Relaxed surfaces of LaNbSi (P4/nmm)

Miller indices refer to the conventional cell with roughly a = 4.0 Å, c = 8.3 Å. A slab's termination, or an adsorbate's site, needn't be the most stable one. Unless it was free, the lattice is the bulk crystal's, which may come from another functional.

A (001) slab (4 La, 4 Nb and 4 Si atoms), relaxed in PBEsol:
12
Lattice="4.0084 0 0 0 4.0084 0 0 0 29.7956" pbc="T T F"
La 1.002 1.002 7.909
Si 3.006 3.006 9
Nb 3.006 1.002 10.767
Nb 1.002 3.006 10.767
Si 1.002 1.002 12.571
La 3.006 3.006 13.737
La 1.002 1.002 16.058
Si 3.006 3.006 17.225
Nb 3.006 1.002 19.028
Nb 1.002 3.006 19.028
Si 1.002 1.002 20.796
La 3.006 3.006 21.887

A (110) slab (20 La, 20 Nb and 20 Si atoms), relaxed in PBEsol:
60
Lattice="5.6687 0 0 0 16.5762 0 0 0 29.8118" pbc="T T F"
Nb 1.417 0 8.072
Nb 4.252 0 8.072
La 2.834 2.887 9.144
La 0 13.689 9.144
Si 0 1.876 9.237
La 0 5.684 9.157
La 2.834 10.892 9.157
Si 2.834 14.701 9.237
Si 2.834 6.612 9.356
Si 0 9.964 9.356
Nb 1.417 0 10.668
Nb 4.252 0 10.668
Nb 1.417 8.288 10.741
Nb 4.252 8.288 10.741
Si 2.834 1.829 12.024
La 0 3.008 12.037
La 2.834 13.568 12.037
Si 0 14.747 12.024
La 2.834 5.289 12.084
Si 0 6.482 12.086
Si 2.834 10.094 12.086
La 0 11.288 12.084
Nb 1.417 0 13.473
Nb 4.252 0 13.473
Nb 1.417 8.288 13.548
Nb 4.252 8.288 13.548
Si 0 1.813 14.874
La 2.834 2.933 14.879
La 0 5.355 14.932
Si 2.834 6.475 14.938
Si 0 10.101 14.938
La 2.834 11.221 14.932
La 0 13.644 14.879
Si 2.834 14.763 14.874
Nb 1.417 0 16.264
Nb 4.252 0 16.264
Nb 1.417 8.288 16.339
Nb 4.252 8.288 16.339
Si 2.834 1.806 17.725
La 0 2.999 17.728
La 2.834 13.577 17.728
Si 0 14.77 17.725
La 2.834 5.28 17.775
Si 0 6.459 17.788
Si 2.834 10.117 17.788
La 0 11.297 17.775
Nb 1.417 0 19.07
Nb 4.252 0 19.07
Nb 1.417 8.288 19.144
Nb 4.252 8.288 19.144
Si 0 1.676 20.456
Si 2.834 14.9 20.456
Si 2.834 6.412 20.575
Si 0 10.164 20.575
La 2.834 2.604 20.655
La 0 5.401 20.668
La 2.834 11.175 20.668
La 0 13.973 20.655
Nb 1.417 8.288 21.74
Nb 4.252 8.288 21.74

A (301) slab (16 La, 16 Nb and 16 Si atoms), relaxed in PBEsol:
48
Lattice="4.0084 0 0 0 25.1853 0 0 0 26.1042" pbc="T T F"
Si 1.002 6.565 8.004
Nb 3.006 8.112 8.387
La 1.002 10.65 8.43
La 3.006 22.431 8.436
Si 1.002 14.788 9.027
Nb 1.002 24.946 9.21
Si 3.006 1.398 9.444
La 3.006 4.816 9.369
Nb 3.006 16.354 9.51
La 1.002 18.898 9.58
Nb 1.002 7.841 10.298
Si 3.006 9.668 10.494
La 3.006 13.082 10.523
Si 1.002 22.727 10.61
Nb 3.006 24.475 11.093
Nb 1.002 15.987 11.396
La 1.002 2.216 11.504
Si 1.002 5.592 11.677
Si 3.006 17.842 11.678
Nb 3.006 7.405 12.117
La 3.006 21.118 12.205
La 1.002 10.36 12.644
Si 1.002 13.713 12.78
Nb 1.002 24.085 12.932
Nb 3.006 15.551 13.172
Si 3.006 0.738 13.324
La 3.006 4.091 13.46
La 1.002 18.518 13.899
Nb 1.002 7.046 13.987
Si 3.006 8.859 14.427
Si 1.002 21.794 14.426
La 3.006 12.235 14.6
Nb 3.006 23.649 14.708
Nb 1.002 15.161 15.011
Si 3.006 16.91 15.494
La 1.002 1.369 15.582
Si 1.002 4.783 15.61
Nb 3.006 6.61 15.806
La 3.006 20.738 16.524
Nb 1.002 23.283 16.594
La 1.002 9.635 16.736
Si 1.002 13.053 16.661
Nb 3.006 14.69 16.894
Si 3.006 24.848 17.077
La 3.006 3.801 17.674
Nb 1.002 6.339 17.717
La 1.002 17.205 17.668
Si 3.006 7.886 18.1

A (102) slab (10 La, 10 Nb and 10 Si atoms), relaxed in PBEsol:
30
Lattice="4.0084 0 0 0 11.5309 0 0 0 31.0989" pbc="T T F"
Si 1.002 4.079 8.183
La 3.006 1.959 8.539
Nb 3.006 5.161 9.374
La 1.002 7.227 10.72
Si 1.002 1.234 10.758
Nb 1.002 3.859 10.805
La 3.006 10.58 11.353
Si 3.006 5.243 11.992
Nb 3.006 2.477 12.064
Nb 1.002 1.105 13.444
Si 1.002 9.974 13.571
La 3.006 7.766 14.082
La 1.002 4.598 14.151
Si 3.006 2.359 14.75
Nb 3.006 11.22 14.843
Si 1.002 7.152 16.349
Nb 1.002 9.822 16.255
La 3.006 4.913 16.948
La 1.002 1.745 17.017
Si 3.006 11.068 17.528
Nb 3.006 8.406 17.655
Nb 1.002 7.034 19.035
Si 1.002 4.269 19.107
La 1.002 10.462 19.746
Nb 3.006 5.652 20.294
Si 3.006 8.277 20.341
La 3.006 2.285 20.379
Nb 1.002 4.351 21.725
La 1.002 7.552 22.56
Si 3.006 5.432 22.916

A (113) slab (12 La, 12 Nb and 12 Si atoms), relaxed in PBEsol:
36
Lattice="5.6687 0 0 2.8344 11.8741 0 0 0 27.7552" pbc="T T F"
La 5.669 0.994 7.983
Si 2.834 1.655 8.752
Nb 1.35 3.793 9.192
Nb 4.319 3.793 9.192
Si 2.834 5.926 9.241
La 5.669 6.67 9.769
La 5.669 10.715 9.811
Si 2.834 11.446 10.64
Nb 1.416 1.78 11.057
Nb 4.253 1.78 11.057
Si 5.669 4.061 11.429
La 2.834 8.566 11.574
La 2.834 4.863 12.117
Si 5.669 9.342 12.543
Nb 4.254 11.591 12.926
Nb 7.083 11.591 12.926
Si 2.834 1.98 13.337
La 5.669 6.508 13.596
La 5.669 2.728 14.159
Si 2.834 7.256 14.418
Nb 4.249 9.52 14.829
Nb 7.089 9.52 14.829
Si 2.834 11.768 15.212
La 2.834 4.373 15.638
La 2.834 0.671 16.181
Si 5.669 5.176 16.326
Nb 4.253 7.457 16.698
Nb 7.085 7.457 16.698
Si 5.669 9.665 17.115
La 2.834 10.395 17.944
La 5.669 2.566 17.987
Si 2.834 3.31 18.515
Nb 1.35 5.443 18.563
Nb 4.319 5.443 18.563
Si 2.834 7.582 19.003
La 5.669 8.242 19.772

A (312) slab (18 La, 18 Nb and 18 Si atoms), relaxed in PBEsol:
54
Lattice="10.0413 0 0 3.6408 10.941 0 0 0 26.5492" pbc="T T F"
Si 9.269 4.714 8.165
La 11.366 10.288 8.171
Nb 9.506 2.144 8.403
La 2.054 3.318 8.682
La 6.546 3.121 8.987
Si 3.553 8.641 9.06
Si 8.26 8.511 9.227
Nb 0.643 0.178 9.257
Nb 7.535 6.056 9.432
La 10.739 6.94 9.793
Si 2.978 0.86 10.191
Nb 5.954 9.142 10.229
La 4.499 6.182 10.424
Si 8.409 1.12 10.466
Nb 9.187 3.778 10.606
La 9.211 10.592 11.08
Nb 0.775 1.793 11.508
Si 11.522 4.471 11.466
Si 6.892 4.77 11.628
Nb 7.625 7.436 11.675
La 12.789 9.536 11.86
La 4.024 3.018 12.143
Nb 6.02 10.762 12.584
Si 9.968 8.085 12.685
Si 5.319 8.195 12.68
Nb 9.273 5.458 12.773
La 7.569 2.247 13.107
La 2.472 6.564 13.442
Nb 10.809 3.353 13.776
Si 4.722 0.616 13.869
Si 10.114 0.727 13.864
Nb 7.662 8.99 13.965
La 6.017 5.794 14.407
La 10.934 10.216 14.689
Nb 2.417 1.376 14.875
Si 3.149 4.041 14.922
Nb 9.266 7.018 15.042
Si 8.56 4.34 15.083
La 4.471 9.16 15.469
Nb 10.896 5.033 15.943
La 5.542 2.629 16.125
Si 11.673 7.692 16.083
Nb 7.728 10.611 16.321
Si 7.063 7.952 16.358
La 9.343 1.871 16.756
Nb 2.506 2.755 17.117
Si 1.781 0.3 17.322
Nb 9.398 8.633 17.292
Si 6.488 0.17 17.489
La 3.495 5.69 17.562
La 7.987 5.493 17.867
Nb 10.576 6.667 18.146
Si 10.813 4.097 18.385
La 12.357 9.464 18.378

A (212) slab (14 La, 14 Nb and 14 Si atoms), relaxed in PBEsol:
42
Lattice="8.9631 0 0 1.7926 9.0303 0 0 0 26.3343" pbc="T T F"
La 10.328 7.075 8.062
Si 4.957 2.326 8.182
La 7.63 3.851 8.248
Nb 7.173 0.978 8.317
Nb 0.596 1.023 8.785
Si 3.979 8.02 8.8
Si 1.392 3.432 9.538
La 6.857 7.819 9.523
Nb 3.131 1.39 9.68
La 4.066 4.822 9.728
Si 9.578 8.778 10.47
Nb 5.92 1.831 10.588
Nb 8.601 2.188 11.138
Si 6.743 4.226 11.145
La 9.403 5.62 11.384
La 3.233 8.149 11.701
Si 4.072 0.57 12.025
Nb 2.269 2.616 12.005
Si 3.122 5.041 12.733
Nb 4.913 3.054 12.843
La 5.815 6.45 13.034
La 8.526 8.986 13.3
Nb 7.635 3.351 13.492
Si 0.463 1.365 13.601
Nb 1.316 3.789 14.33
Si 8.476 5.835 14.31
La 2.145 7.287 14.633
La 3.145 0.786 14.95
Si 5.805 2.179 15.189
Nb 3.947 4.217 15.196
Nb 6.629 4.575 15.746
Si 4.763 6.658 15.865
La 8.482 1.583 16.606
Nb 9.417 5.015 16.654
Si 2.194 2.974 16.796
La 7.484 7.617 16.811
Nb 2.99 5.382 17.549
Si 10.361 7.416 17.534
Nb 5.375 5.427 18.017
La 4.918 2.554 18.086
Si 7.591 4.08 18.152
La 4.013 8.361 18.272

A (103) slab (10 La, 10 Nb and 10 Si atoms), relaxed in PBEsol with the first 14 atoms held:
30
Lattice="4.0084 0 0 0 14.6047 0 0 0 28.8298" pbc="T T F"
Si 3.006 3.246 11.911
Si 1.002 10.864 12.369
La 3.006 8.567 12.568
Nb 1.002 13.532 12.709
Nb 3.006 11.882 13.846
La 1.002 2.243 13.987
Si 3.006 14.55 14.186
Si 1.002 7.564 14.644
La 3.006 5.267 14.843
Nb 1.002 10.232 14.984
Nb 3.006 8.582 16.121
La 1.002 13.547 16.262
Si 3.006 11.25 16.46
Si 1.002 4.264 16.919
La 3.006 0.626 8.001
Si 1.002 2.769 7.982
Nb 3.006 3.644 9.347
Si 1.002 14.079 10.077
La 3.006 11.836 10.325
Nb 1.002 2.088 10.53
La 1.002 5.424 11.166
Nb 3.006 0.507 11.561
Nb 1.002 7.003 17.269
La 3.006 2.086 17.663
Nb 3.006 5.421 18.3
La 1.002 10.278 18.505
Si 3.006 8.036 18.753
Nb 1.002 3.865 19.483
Si 3.006 4.741 20.848
La 1.002 6.884 20.829

A (103) slab (16 La, 16 Nb and 16 Si atoms), relaxed in PBEsol with the first 12 atoms held:
48
Lattice="4.0084 0 0 0 14.6047 0 0 0 35.654" pbc="T T F"
Nb 3.006 8.582 16.121
La 1.002 13.547 16.262
Si 3.006 11.25 16.46
Si 1.002 4.264 16.919
La 3.006 1.966 17.117
Nb 1.002 6.932 17.258
Nb 3.006 5.281 18.396
La 1.002 10.247 18.537
Si 3.006 7.949 18.735
Si 1.002 0.963 19.194
La 3.006 13.271 19.392
Nb 1.002 3.631 19.533
La 3.006 0.813 8.107
Si 1.002 2.964 8.181
Nb 3.006 3.755 9.584
Si 1.002 14.187 10.116
La 3.006 11.927 10.349
Nb 1.002 2.172 10.699
La 1.002 5.501 11.355
Nb 3.006 0.567 11.634
Si 3.006 3.288 12.155
Si 1.002 10.921 12.386
La 3.006 8.624 12.567
Nb 1.002 13.573 12.728
Nb 3.006 11.9 13.85
La 1.002 2.262 14.155
Si 3.006 14.557 14.233
Si 1.002 7.588 14.63
La 3.006 5.302 14.782
Nb 1.002 10.233 14.977
Nb 3.006 1.98 20.677
La 1.002 6.911 20.872
Si 3.006 4.625 21.024
Si 1.002 12.261 21.421
La 3.006 9.951 21.499
Nb 1.002 0.312 21.804
Nb 3.006 13.244 22.926
La 1.002 3.589 23.087
Si 3.006 1.292 23.268
Si 1.002 8.925 23.499
Nb 1.002 11.645 24.02
La 3.006 6.712 24.299
Nb 3.006 10.041 24.955
La 1.002 0.286 25.305
Si 3.006 12.631 25.538
Nb 1.002 8.457 26.07
Si 3.006 9.249 27.473
La 1.002 11.4 27.547

A (112) slab (10 La, 10 Nb and 10 Si atoms), relaxed in PBEsol:
30
Lattice="5.6687 0 0 0 10.0413 0 0 0 25.9709" pbc="T T F"
La 0 2.425 7.839
Si 2.834 7.484 8.262
Si 2.834 3.178 8.528
Nb 1.362 5.355 8.556
Nb 4.307 5.355 8.556
La 0 8.378 8.665
La 2.834 0.499 9.964
Si 0 1.426 10.741
Si 0 6.043 10.689
Nb 1.41 3.712 10.753
Nb 4.259 3.712 10.753
La 2.834 6.948 11.257
La 0 8.896 12.363
Nb 1.415 2.041 12.985
Nb 4.254 2.041 12.985
Si 2.834 4.323 12.957
Si 2.834 9.799 13.014
La 0 5.227 13.608
La 2.834 7.174 14.714
Nb 1.41 0.369 15.218
Nb 4.259 0.369 15.218
Si 0 2.655 15.23
Si 0 8.08 15.282
La 2.834 3.582 16.007
La 0 5.744 17.306
Si 2.834 0.903 17.443
Nb 1.362 8.768 17.415
Nb 4.307 8.768 17.415
Si 2.834 6.639 17.708
La 0 1.656 18.132

A (101) slab (8 La, 8 Nb and 8 Si atoms), relaxed in PBEsol:
24
Lattice="4.0084 0 0 0 9.2065 0 0 0 29.8316" pbc="T T F"
Si 1.002 5.829 8.079
Nb 3.006 7.155 8.943
La 3.006 3.842 9.03
La 1.002 0.286 9.604
Nb 1.002 6.296 10.688
Si 1.002 3.763 11.396
Si 3.006 7.976 11.425
Nb 3.006 5.353 12.296
La 3.006 1.838 12.592
La 1.002 7.98 13.67
Nb 1.002 4.444 14.02
Si 1.002 1.929 14.928
Si 3.006 6.013 14.903
Nb 3.006 3.498 15.811
La 3.006 9.168 16.161
La 1.002 6.104 17.239
Nb 1.002 2.588 17.536
Si 3.006 4.178 18.436
Si 1.002 9.172 18.406
Nb 3.006 1.646 19.143
La 3.006 7.656 20.228
La 1.002 4.099 20.802
Nb 1.002 0.786 20.888
Si 3.006 2.113 21.752

A (321) slab (20 La, 20 Nb and 20 Si atoms), relaxed in PBEsol:
60
Lattice="10.0413 0 0 2.0406 12.036 0 0 0 26.5846" pbc="T T F"
La 8.182 6.467 8.049
Si 5.923 8.453 7.999
La 3.279 6.601 8.325
Nb 9.495 1.484 8.506
Nb 2.677 11.414 8.556
Si 9.783 4.059 8.991
La 2.353 2.502 9.12
Si 5.377 4.615 9.052
La 6.289 1.803 9.336
Nb 4.092 9.317 9.454
Si 5.026 11.704 9.859
Si 10.457 11.792 10.015
Nb 5.89 6.952 10.091
La 7.502 9.96 10.194
Nb 7.613 4.593 10.42
La 11.15 9.009 10.681
Nb 9.219 2.324 10.975
Si 8.277 7.137 11.116
Nb 0.746 0.069 11.183
Si 3.61 7.424 11.282
La 10.858 5.557 11.369
La 4.346 4.518 11.905
Nb 4.438 9.922 11.981
Si 1.539 2.624 12.066
Si 6.897 2.842 12.244
La 4.065 0.958 12.383
Nb 6.022 7.699 12.7
La 9.632 12.019 12.905
Nb 7.598 5.373 13.04
Si 6.771 10.187 13.312
Si 2.111 10.402 13.273
Nb 9.285 3.179 13.544
La 9.291 8.569 13.679
Nb 0.819 0.853 13.884
La 2.776 7.594 14.201
Si 9.985 5.71 14.34
Si 5.302 5.928 14.519
Nb 4.443 10.666 14.604
La 2.495 4.034 14.68
La 6.024 2.996 15.216
Si 3.231 1.129 15.303
Nb 6.095 8.484 15.401
Si 8.606 1.415 15.469
Nb 7.663 6.228 15.609
La 7.773 11.579 15.903
Nb 9.27 3.959 16.164
La 11.421 10.628 16.391
Nb 0.951 1.6 16.494
Si 8.466 8.796 16.57
Si 3.855 8.885 16.726
Nb 4.79 11.271 17.131
La 10.594 6.75 17.249
Si 1.464 3.938 17.533
La 4.488 6.05 17.465
Si 7.099 4.494 17.594
Nb 6.205 9.175 18.029
Nb 7.387 7.068 18.079
La 3.562 1.951 18.26
La 8.7 2.085 18.535
Si 0.918 0.099 18.586
